Relaxed point defects in HfZrC2 (R-3m)

Each is one defect in a periodic cell, named by the atoms that it adds and removes. Nearby atoms may have rearranged, and its site needn't be the most stable one. Unless it was free, the lattice is the bulk crystal's, which may come from another functional.

One C vacancy (C31Hf16Zr16), relaxed in r2SCAN:
63
Lattice="6.6127 -3.8178 -5.3993 0 7.6356 -5.3993 6.6127 3.8178 5.3993" pbc="T T T"
Hf 6.613 3.818 -10.797
Zr 6.613 0.002 -8.098
Zr 3.308 5.725 -8.098
Zr 9.917 5.725 -8.098
C 6.613 -1.91 -6.729
C 4.967 0.966 -6.728
C 8.259 0.966 -6.728
C 3.32 3.818 -6.728
C 9.906 3.818 -6.728
C 1.653 6.681 -6.729
C 4.966 6.669 -6.728
C 8.26 6.669 -6.728
C 11.573 6.681 -6.729
Hf 3.31 1.911 -5.4
Hf 9.915 1.911 -5.4
Hf 6.613 7.631 -5.4
Hf 6.613 1.835 -5.349
Hf 4.895 4.809 -5.349
Hf 8.33 4.809 -5.349
C 6.613 -0.002 -4.068
C 4.967 2.868 -4.083
C 8.258 2.868 -4.083
C 3.304 5.728 -4.068
C 6.613 5.718 -4.083
C 9.921 5.728 -4.068
Zr 6.613 -1.84 -2.751
Zr 1.713 6.647 -2.751
Zr 11.513 6.647 -2.751
Zr 4.948 0.961 -2.689
Zr 8.278 0.961 -2.689
Zr 3.306 3.804 -2.689
Zr 6.613 3.818 -2.705
Zr 9.919 3.804 -2.689
Zr 4.971 6.688 -2.689
Zr 8.254 6.688 -2.689
C 3.306 1.909 -1.329
C 6.613 1.909 -1.329
C 9.919 1.909 -1.329
C 4.959 4.772 -1.329
C 8.266 4.772 -1.329
C 6.613 7.636 -1.329
Hf 3.306 0.014 -0.009
Hf 9.919 0.014 -0.009
Hf 1.665 2.856 -0.009
Hf 4.962 2.865 0.002
Hf 8.263 2.865 0.002
Hf 11.56 2.856 -0.009
Hf 6.613 5.723 0.002
Hf 4.972 8.583 -0.009
Hf 8.254 8.583 -0.009
C 1.647 0.951 1.338
C 4.96 0.955 1.329
C 8.266 0.955 1.329
C 11.578 0.951 1.338
C 3.307 3.818 1.329
C 6.613 3.818 1.329
C 9.919 3.818 1.329
C 4.96 6.681 1.329
C 8.266 6.681 1.329
C 6.613 9.551 1.338
Zr 6.613 1.912 2.697
Zr 4.962 4.771 2.697
Zr 8.263 4.771 2.697
